Relaxed crystal structures

V2O3(OH)2 (C2/m), relaxed in r2SCAN+rVV10:
{"group": "C2/m", "cell": {"a": 11.768, "b": 2.956, "c": 4.865, "beta": 93.62}, "sites": [["V", "4i", 0.1416, 0, 0.8968], ["O", "2a", 0, 0, 0], ["O", "4i", 0.3099, 0, 0.8595], ["O", "4i", 0.3715, 0, 0.3604], ["H", "4i", 0.3526, 0, 0.559]]}

LiHgVO4 (P-421m), relaxed in r2SCAN+rVV10:
{"group": "P-42_1m", "cell": {"a": 4.748, "c": 8.396}, "sites": [["Li", "2a", 0, 0, 0], ["Hg", "2c", 0, 0.5, 0.3478], ["V", "2c", 0, 0.5, 0.7658], ["O", "4e", 0.2055, 0.7055, 0.882], ["O", "4e", 0.2979, 0.7979, 0.362]]}

LiHgVO4 (Cmcm), relaxed in r2SCAN+rVV10:
{"group": "Cmcm", "cell": {"a": 6.396, "b": 8.62, "c": 6.481}, "sites": [["Hg", "4a", 0, 0, 0], ["V", "4c", 0, 0.3552, 0.25], ["Li", "4c", 0, 0.6591, 0.25], ["O", "8f", 0, 0.2469, 0.0247], ["O", "8g", 0.2056, 0.4802, 0.25]]}

V3SCl7 (P3m1), relaxed in r2SCAN+rVV10:
{"group": "P3m1", "cell": {"a": 6.854, "c": 5.76}, "sites": [["V", "3d", 0.156, 0.844, 0], ["S", "1a", 0, 0, 0.2469], ["Cl", "1b", "1/3", "2/3", 0.7612], ["Cl", "3d", 0.4969, 0.5031, 0.2197], ["Cl", "3d", 0.8378, 0.1622, 0.7542]]}

MgV8O20 (P-1), relaxed in r2SCAN+rVV10:
{"group": "P-1", "cell": {"a": 6.046, "b": 7.233, "c": 9.233, "alpha": 101.18, "beta": 76.18, "gamma": 72.66}, "sites": [["Mg", "1f", 0.5, 0, 0.5], ["V", "2i", 0.7796, 0.0939, 0.1738], ["V", "2i", 0.7844, 0.6023, 0.1738], ["V", "2i", 0.3733, 0.9469, 0.1703], ["V", "2i", 0.3703, 0.453, 0.1828], ["O", "2i", 0.7322, 0.8433, 0.1205], ["O", "2i", 0.7261, 0.3621, 0.1591], ["O", "2i", 0.1059, -0.0032, 0.109], ["O", "2i", 0.1072, 0.5063, 0.1083], ["O", "2i", 0.4614, 0.1699, 0.1233], ["O", "2i", 0.4565, 0.6629, 0.1283], ["O", "2i", 0.7035, 0.1228, 0.3585], ["O", "2i", 0.7073, 0.7018, 0.3584], ["O", "2i", 0.2796, 0.019, 0.3575], ["O", "2i", 0.2458, 0.5258, 0.363]]}
